Relaxed crystal structures

Th2Ta2O9 (C2221), relaxed in r2SCAN:
{"group": "C222_1", "cell": {"a": 11.644, "b": 15.533, "c": 7.42}, "sites": [["Th", "4b", 0, 0.2058, 0.25], ["Th", "4b", 0, 0.759, 0.25], ["Th", "8c", 0.2378, 0.372, 0.4858], ["Ta", "4a", 0.9917, 0, 0], ["Ta", "4b", 0, 0.5061, 0.25], ["Ta", "8c", 0.2273, 0.3733, -0.0022], ["O", "4a", 0.1749, 0, 0], ["O", "4a", 0.4312, 0, 0], ["O", "4a", 0.8182, 0, 0], ["O", "4b", 0, 0.0291, 0.25], ["O", "8c", 0.0232, 0.124, 0.9657], ["O", "8c", 0.0807, 0.2906, 0.4768], ["O", "8c", 0.1075, 0.3991, 0.7989], ["O", "8c", 0.1208, 0.4251, 0.1772], ["O", "8c", 0.1544, 0.2624, 0.0002], ["O", "8c", 0.1827, 0.148, 0.2834], ["O", "8c", 0.1832, 0.1615, 0.7004]]}

KTh2(AsO4)3 (C2/c), relaxed in r2SCAN:
{"group": "C2/c", "cell": {"a": 18.316, "b": 7.066, "c": 8.24, "beta": 100.35}, "sites": [["K", "4e", 0, 0.3885, 0.25], ["Th", "8f", 0.1541, 0.0938, 0.0351], ["As", "4e", 0, 0.8933, 0.25], ["As", "8f", 0.3105, 0.0842, 0.3152], ["O", "8f", 0.0756, 0.0322, 0.2466], ["O", "8f", 0.031, 0.7667, 0.4213], ["O", "8f", 0.2201, 0.0412, 0.3259], ["O", "8f", 0.2948, 0.1495, 0.1121], ["O", "8f", 0.349, 0.2611, 0.4344], ["O", "8f", 0.3613, 0.8871, 0.3358]]}

RbTh2(AsO4)3 (C2/c), relaxed in r2SCAN:
{"group": "C2/c", "cell": {"a": 18.466, "b": 7.107, "c": 8.263, "beta": 100.97}, "sites": [["Rb", "4e", 0, 0.3969, 0.25], ["Th", "8f", 0.1545, 0.0941, 0.0338], ["As", "4e", 0, 0.899, 0.25], ["As", "8f", 0.3092, 0.0858, 0.3176], ["O", "8f", 0.076, 0.0323, 0.2448], ["O", "8f", 0.0317, 0.7734, 0.4216], ["O", "8f", 0.2192, 0.043, 0.3263], ["O", "8f", 0.294, 0.1504, 0.1147], ["O", "8f", 0.3482, 0.262, 0.4361], ["O", "8f", 0.3586, 0.888, 0.3411]]}

BaTh4(AsO4)6 (C2), relaxed in r2SCAN:
{"group": "C2", "cell": {"a": 18.324, "b": 7.07, "c": 8.226, "beta": 100.26}, "sites": [["Ba", "2a", 0, 0.3929, 0], ["Th", "4c", 0.1538, 0.0903, 0.7802], ["Th", "4c", 0.1546, 0.9034, 0.2906], ["As", "2a", 0, 0.8956, 0], ["As", "2b", 0, 0.1093, 0.5], ["As", "4c", 0.3091, 0.0842, 0.0638], ["As", "4c", 0.3123, 0.9158, 0.5667], ["O", "4c", 0.0735, 0.0415, 0.9955], ["O", "4c", 0.0783, 0.9802, 0.4989], ["O", "4c", 0.0339, 0.7597, 0.1635], ["O", "4c", 0.028, 0.223, 0.6806], ["O", "4c", 0.2196, 0.0387, 0.0782], ["O", "4c", 0.2209, 0.9559, 0.5751], ["O", "4c", 0.293, 0.1468, 0.86], ["O", "4c", 0.2968, 0.8475, 0.3641], ["O", "4c", 0.3481, 0.2638, 0.1783], ["O", "4c", 0.3506, 0.7433, 0.6914], ["O", "4c", 0.362, 0.8894, 0.0836], ["O", "4c", 0.36, 0.1164, 0.5867]]}

NaTh2(AsO4)3 (Cc), relaxed in r2SCAN:
{"group": "Cc", "cell": {"a": 18.108, "b": 7.008, "c": 8.271, "beta": 99.45}, "sites": [["Na", "4a", 0.0451, 0.3798, 0.3683], ["Th", "4a", 0.1542, 0.0989, 0.0359], ["Th", "4a", 0.8487, 0.089, 0.4612], ["As", "4a", 0.0044, 0.8913, 0.2313], ["As", "4a", 0.311, 0.0796, 0.3133], ["As", "4a", 0.689, 0.0852, 0.1904], ["O", "4a", 0.0725, 0.06, 0.2484], ["O", "4a", 0.9204, -0.0081, 0.2463], ["O", "4a", 0.0404, 0.74, 0.3819], ["O", "4a", 0.9813, 0.8039, 0.0402], ["O", "4a", 0.2189, 0.0325, 0.3225], ["O", "4a", 0.7792, 0.0408, 0.1744], ["O", "4a", 0.2951, 0.1497, 0.1121], ["O", "4a", 0.7049, 0.144, 0.3932], ["O", "4a", 0.3434, 0.2573, 0.438], ["O", "4a", 0.6487, 0.2612, 0.0702], ["O", "4a", 0.3639, 0.8843, 0.3349], ["O", "4a", 0.634, 0.8922, 0.1688]]}

CaTh4(AsO4)6 (P1), relaxed in r2SCAN:
{"group": "P1", "cell": {"a": 9.716, "b": 7.035, "c": 8.364, "alpha": 89.93, "beta": 98.64, "gamma": 69.21}, "sites": [["Ca", "1a", 0.1063, 0.3296, 0.3937], ["Th", "1a", 0.3148, 0.9333, 0.0469], ["Th", "1a", 0.3085, 0.7286, 0.5319], ["Th", "1a", 0.6933, 0.2454, 0.463], ["Th", "1a", 0.6972, 0.0656, 0.9583], ["As", "1a", 0.006, 0.8867, 0.2302], ["As", "1a", 0.0059, 0.0847, 0.7191], ["As", "1a", 0.6219, 0.7713, 0.3169], ["As", "1a", 0.6129, 0.612, 0.8128], ["As", "1a", 0.3793, 0.3924, 0.1876], ["As", "1a", 0.3766, 0.2141, 0.6926], ["O", "1a", 0.1428, 0.9883, 0.2717], ["O", "1a", 0.1155, 0.8571, 0.669], ["O", "1a", 0.8434, 0.0609, 0.268], ["O", "1a", 0.8331, 0.0862, 0.7321], ["O", "1a", 0.0827, 0.6693, 0.3488], ["O", "1a", 0.0958, 0.1414, 0.8881], ["O", "1a", 0.9562, 0.8618, 0.0334], ["O", "1a", 0.9568, 0.2513, 0.5553], ["O", "1a", 0.4395, 0.8027, 0.3231], ["O", "1a", 0.4269, 0.7339, 0.8257], ["O", "1a", 0.5581, 0.2647, 0.1659], ["O", "1a", 0.5536, 0.1905, 0.6806], ["O", "1a", 0.5912, 0.8573, 0.1181], ["O", "1a", 0.5865, 0.5578, 0.6134], ["O", "1a", 0.4165, 0.426, 0.3901], ["O", "1a", 0.4044, 0.1463, 0.8928], ["O", "1a", 0.6727, 0.9255, 0.4426], ["O", "1a", 0.6903, 0.4011, 0.9336], ["O", "1a", 0.2965, 0.6142, 0.0807], ["O", "1a", 0.3059, 0.0688, 0.5703], ["O", "1a", 0.732, 0.526, 0.3392], ["O", "1a", 0.7044, 0.7723, 0.834], ["O", "1a", 0.2715, 0.2494, 0.1804], ["O", "1a", 0.2538, 0.4484, 0.6361]]}

Rb2Th4SbO4(AsO4)5 (C2), relaxed in r2SCAN:
{"group": "C2", "cell": {"a": 18.672, "b": 7.139, "c": 8.254, "beta": 99.88}, "sites": [["Rb", "2a", 0, 0.3925, 0], ["Rb", "2b", 0, 0.5988, 0.5], ["Th", "4c", 0.1555, 0.098, 0.7876], ["Th", "4c", 0.1569, 0.9052, 0.2903], ["Sb", "2a", 0, 0.8921, 0], ["As", "2b", 0, 0.0969, 0.5], ["As", "4c", 0.3097, 0.0889, 0.0654], ["As", "4c", 0.308, 0.9138, 0.5662], ["O", "4c", 0.0826, 0.0434, 1.0019], ["O", "4c", 0.0757, 0.9657, 0.4943], ["O", "4c", 0.04, 0.7557, 0.1862], ["O", "4c", 0.0309, 0.2198, 0.6728], ["O", "4c", 0.2215, 0.0473, 0.0805], ["O", "4c", 0.2191, 0.9546, 0.5803], ["O", "4c", 0.2933, 0.1504, 0.8621], ["O", "4c", 0.2924, 0.8473, 0.3638], ["O", "4c", 0.3503, 0.2666, 0.1771], ["O", "4c", 0.3473, 0.7385, 0.6814], ["O", "4c", 0.359, 0.8927, 0.0909], ["O", "4c", 0.3551, 0.1127, 0.5809]]}

Th2MoO4(AsO4)2 (C2/c), relaxed in r2SCAN:
{"group": "C2/c", "cell": {"a": 18.817, "b": 6.925, "c": 9.095, "beta": 95.85}, "sites": [["Th", "8f", 0.1601, 0.1109, 0.0413], ["Mo", "4e", 0, 0.9232, 0.25], ["As", "8f", 0.2968, 0.098, 0.3055], ["O", "8f", 0.0476, 0.0712, 0.1373], ["O", "8f", 0.0654, 0.7886, 0.3593], ["O", "8f", 0.21, 0.0551, 0.3326], ["O", "8f", 0.2858, 0.1451, 0.1181], ["O", "8f", 0.3335, 0.2863, 0.399], ["O", "8f", 0.3459, 0.8993, 0.3392]]}

SrTh4(AsO4)6 (P1), relaxed in r2SCAN:
{"group": "P1", "cell": {"a": 9.712, "b": 7.069, "c": 8.32, "alpha": 90.28, "beta": 98.79, "gamma": 68.53}, "sites": [["Sr", "1a", 0.0466, 0.358, 0.3609], ["Th", "1a", 0.308, 0.9355, 0.0385], ["Th", "1a", 0.3112, 0.7465, 0.5386], ["Th", "1a", 0.6942, 0.2485, 0.4701], ["Th", "1a", 0.6862, 0.0595, 0.9483], ["As", "1a", 0.0043, 0.902, 0.2539], ["As", "1a", -0.0016, 0.1082, 0.757], ["As", "1a", 0.6283, 0.7728, 0.3086], ["As", "1a", 0.6228, 0.6044, 0.8136], ["As", "1a", 0.3818, 0.3922, 0.1879], ["As", "1a", 0.3681, 0.2313, 0.6841], ["O", "1a", 0.1599, 0.9635, 0.2647], ["O", "1a", 0.151, 0.9031, 0.7317], ["O", "1a", 0.8789, 0.1233, 0.3027], ["O", "1a", 0.8393, 0.0554, 0.7386], ["O", "1a", 0.0724, 0.7048, 0.3936], ["O", "1a", 0.0565, 0.1644, 0.9455], ["O", "1a", 0.927, 0.8454, 0.0768], ["O", "1a", 0.9421, 0.2866, 0.6025], ["O", "1a", 0.4483, 0.8144, 0.3297], ["O", "1a", 0.4384, 0.7411, 0.8233], ["O", "1a", 0.5629, 0.2564, 0.1689], ["O", "1a", 0.5518, 0.1746, 0.6702], ["O", "1a", 0.5887, 0.8509, 0.1064], ["O", "1a", 0.5898, 0.5538, 0.6125], ["O", "1a", 0.4156, 0.4397, 0.3892], ["O", "1a", 0.3959, 0.1506, 0.8834], ["O", "1a", 0.701, 0.9221, 0.4176], ["O", "1a", 0.693, 0.3893, 0.9295], ["O", "1a", 0.3049, 0.6112, 0.0756], ["O", "1a", 0.2871, 0.1051, 0.5552], ["O", "1a", 0.7418, 0.5273, 0.3357], ["O", "1a", 0.722, 0.7528, 0.8316], ["O", "1a", 0.2725, 0.2542, 0.1754], ["O", "1a", 0.268, 0.4791, 0.6569]]}

RbTh2(AsO4)3 (C2/c), relaxed in PBEsol:
{"group": "C2/c", "cell": {"a": 18.418, "b": 7.085, "c": 8.221, "beta": 100.93}, "sites": [["Rb", "4e", 0, 0.3954, 0.25], ["Th", "8f", 0.1546, 0.094, 0.0335], ["As", "4e", 0, 0.898, 0.25], ["As", "8f", 0.309, 0.0852, 0.3175], ["O", "8f", 0.0766, 0.0331, 0.2455], ["O", "8f", 0.0325, 0.7712, 0.4231], ["O", "8f", 0.2181, 0.0421, 0.3252], ["O", "8f", 0.2931, 0.1496, 0.1119], ["O", "8f", 0.3483, 0.2635, 0.4367], ["O", "8f", 0.3592, 0.8863, 0.3406]]}

CaTh4(AsO4)6 (I-4m2), relaxed in r2SCAN:
{"group": "I-4m2", "cell": {"a": 7.244, "c": 19.263}, "sites": [["Ca", "2d", 0, 0.5, 0.75], ["Th", "4e", 0, 0, 0.3237], ["Th", "4f", 0, 0.5, 0.0719], ["As", "4e", 0, 0, 0.1585], ["As", "2b", 0, 0, 0.5], ["As", "2c", 0, 0.5, 0.25], ["As", "4f", 0, 0.5, 0.589], ["O", "8i", 0.1986, 0, 0.8855], ["O", "8i", 0.1757, 0, 0.5571], ["O", "8i", 0.1753, 0, 0.2191], ["O", "8i", 0.3209, 0, 0.6942], ["O", "8i", 0.315, 0, 0.3561], ["O", "8i", 0.3228, 0, 0.0326]]}

CaTh4(AsO4)6 (P1), relaxed in r2SCAN:
{"group": "P1", "cell": {"a": 9.681, "b": 7.023, "c": 8.498, "alpha": 89.47, "beta": 97.36, "gamma": 68.88}, "sites": [["Ca", "1a", 0.0472, 0.3523, 0.3931], ["Th", "1a", 0.3189, 0.9375, 0.0551], ["Th", "1a", 0.3091, 0.7463, 0.5304], ["Th", "1a", 0.6911, 0.2504, 0.4701], ["Th", "1a", 0.6807, 0.0633, 0.9396], ["As", "1a", 0.0037, 0.9001, 0.2608], ["As", "1a", 0.998, 0.1021, 0.7313], ["As", "1a", 0.636, 0.7711, 0.3074], ["As", "1a", 0.607, 0.6147, 0.8073], ["As", "1a", 0.3868, 0.3901, 0.1915], ["As", "1a", 0.3655, 0.2316, 0.6866], ["O", "1a", 0.1634, 0.955, 0.2648], ["O", "1a", 0.1046, 0.8976, 0.6459], ["O", "1a", 0.9006, 0.1166, 0.3399], ["O", "1a", 0.8305, 0.0749, 0.736], ["O", "1a", 0.0721, 0.6746, 0.3666], ["O", "1a", 0.0889, 0.1109, 0.911], ["O", "1a", 0.9123, 0.8901, 0.0828], ["O", "1a", 0.9381, 0.3147, 0.6098], ["O", "1a", 0.4553, 0.8211, 0.3356], ["O", "1a", 0.4229, 0.7617, 0.8149], ["O", "1a", 0.567, 0.2457, 0.1736], ["O", "1a", 0.5479, 0.1651, 0.6608], ["O", "1a", 0.5945, 0.8443, 0.1079], ["O", "1a", 0.5834, 0.5558, 0.6128], ["O", "1a", 0.4182, 0.4391, 0.3872], ["O", "1a", 0.398, 0.157, 0.8847], ["O", "1a", 0.7121, 0.9174, 0.4105], ["O", "1a", 0.6672, 0.402, 0.9249], ["O", "1a", 0.3186, 0.6089, 0.0796], ["O", "1a", 0.275, 0.1142, 0.5647], ["O", "1a", 0.7453, 0.5232, 0.3358], ["O", "1a", 0.7135, 0.7549, 0.8281], ["O", "1a", 0.2728, 0.2568, 0.1794], ["O", "1a", 0.2701, 0.4811, 0.6589]]}

CaTh4(AsO4)6 (C2), relaxed in r2SCAN:
{"group": "C2", "cell": {"a": 7.216, "b": 11.588, "c": 11.524, "beta": 108.44}, "sites": [["Ca", "2a", 0, 0.4981, 0], ["Th", "4c", 0.6858, 0.4981, 0.351], ["Th", "4c", 0.6654, 0.2503, 0.8385], ["As", "2a", 0, 0.0037, 0], ["As", "2b", 0, 0.7443, 0.5], ["As", "4c", 0.6708, -0.0028, 0.3231], ["As", "4c", 0.6627, 0.7535, 0.8307], ["O", "4c", 0.2105, 0.08, 0.0379], ["O", "4c", 0.0039, 0.9261, 0.1263], ["O", "4c", 0.8829, 0.0678, 0.3512], ["O", "4c", 0.461, 0.0787, 0.2881], ["O", "4c", 0.6777, 0.9296, 0.4533], ["O", "4c", 0.6511, 0.9139, 0.1984], ["O", "4c", 0.2022, 0.6637, 0.5406], ["O", "4c", 0.0076, 0.8243, 0.6268], ["O", "4c", 0.8746, 0.6758, 0.8695], ["O", "4c", 0.4512, 0.6755, 0.7987], ["O", "4c", 0.6783, 0.8228, 0.9648], ["O", "4c", 0.6648, 0.8405, 0.7162]]}

CaTh(AsO4)2 (I-4), relaxed in r2SCAN:
{"group": "I-4", "cell": {"a": 5.103, "c": 11.463}, "sites": [["Th", "2b", 0, 0, 0.5], ["Ca", "2d", 0, 0.5, 0.75], ["As", "2a", 0, 0, 0], ["As", "2c", 0, 0.5, 0.25], ["O", "8g", 0.2482, 0.1393, 0.0763], ["O", "8g", 0.2446, 0.6363, 0.17]]}
